Relaxed structures: P4/nmm LaOBr(001) on I4/mmm Ba2SnO4(001)

1 cell of LaOBr(001) on 1 of Ba2SnO4(001), with [010] along [010]; the film is strained by +0.0% and +0.0% in the plane and +0.3% along its normal. The learned potential PET-MAD placed the film on the substrate, for up to three pairs of terminations. DFT then relaxed up to 6 Å on each side of the interface, with the rest of the substrate held and the rest of the film rigid, and the same atoms of each slab alone.

The interface (6 Ba, 6 Br, 6 La, 18 O and 3 Sn atoms), relaxed in r2SCAN+rVV10:
39
Lattice="4.1438 0 0 0 4.1438 0 0 0 56" pbc="T T F"
O 4.139 0.004 7.542
Ba 2.072 2.072 7.64
O 2.069 0.001 9.584
Sn 4.14 0.001 9.582
O 4.142 2.074 9.585
Ba 2.067 2.071 11.527
O 4.143 0.005 11.651
O 2.072 2.072 14.147
Ba 0 0 14.272
O 2.072 0 16.218
O 0 2.072 16.218
Sn 2.072 2.072 16.218
Ba 0 0 18.164
O 2.072 2.072 18.289
O 0.001 0.004 20.79
Ba 2.073 2.075 20.908
Sn 0.001 0.004 22.862
O 2.073 0.003 22.851
O 0.001 2.076 22.851
Ba 2.072 2.074 24.771
O 0.001 0.008 24.909
Br 2.079 2.232 28.169
La 0.007 0.16 29.691
O 2.079 0.16 30.882
O 0.007 2.232 30.882
La 2.079 2.232 32.079
Br 0.007 0.16 33.568
Br 2.079 2.231 35.605
La 0.008 0.159 37.102
O 2.079 0.161 38.297
O 0.007 2.231 38.298
La 2.079 2.232 39.494
Br 0.007 0.16 40.99
Br 2.079 2.231 43.027
La 0.008 0.16 44.518
O 2.085 0.161 45.719
O 0.012 2.233 45.719
La 2.08 2.232 46.914
Br 0.006 0.162 48.504

The strained slab of P4/nmm LaOBr(001) alone (6 Br, 6 La and 6 O atoms), relaxed in r2SCAN+rVV10:
18
Lattice="4.1438 0 0 0 4.1438 0 0 0 33.6" pbc="T T F"
Br 2.079 2.244 6.602
La 0.005 0.171 8.189
O 2.079 0.171 9.381
O 0.007 2.243 9.381
La 2.078 2.244 10.574
Br 0.007 0.17 12.072
Br 2.079 2.241 14.109
La 0.007 0.169 15.605
O 2.079 0.171 16.801
O 0.007 2.24 16.802
La 2.079 2.242 17.997
Br 0.007 0.17 19.493
Br 2.079 2.241 21.531
La 0.007 0.17 23.021
O 2.084 0.171 24.222
O 0.012 2.243 24.223
La 2.079 2.242 25.418
Br 0.006 0.172 27.007
